Relaxed crystal structures

TlTbS2 (R-3m), relaxed in r2SCAN+rVV10:
{"group": "R-3m", "cell": {"a": 4.008, "c": 22.369}, "sites": [["Tl", "3a", 0, 0, 0], ["Tb", "3b", 0, 0, 0.5], ["S", "6c", 0, 0, 0.2335]]}

TlLuO2 (R-3m), relaxed in r2SCAN+rVV10:
{"group": "R-3m", "cell": {"a": 3.39, "c": 19.269}, "sites": [["Tl", "3a", 0, 0, 0], ["Lu", "3b", 0, 0, 0.5], ["O", "6c", 0, 0, 0.224]]}

TlTaN2 (R-3m), relaxed in r2SCAN+rVV10:
{"group": "R-3m", "cell": {"a": 3.158, "c": 19.954}, "sites": [["Tl", "3a", 0, 0, 0], ["Ta", "3b", 0, 0, 0.5], ["N", "6c", 0, 0, 0.2198]]}
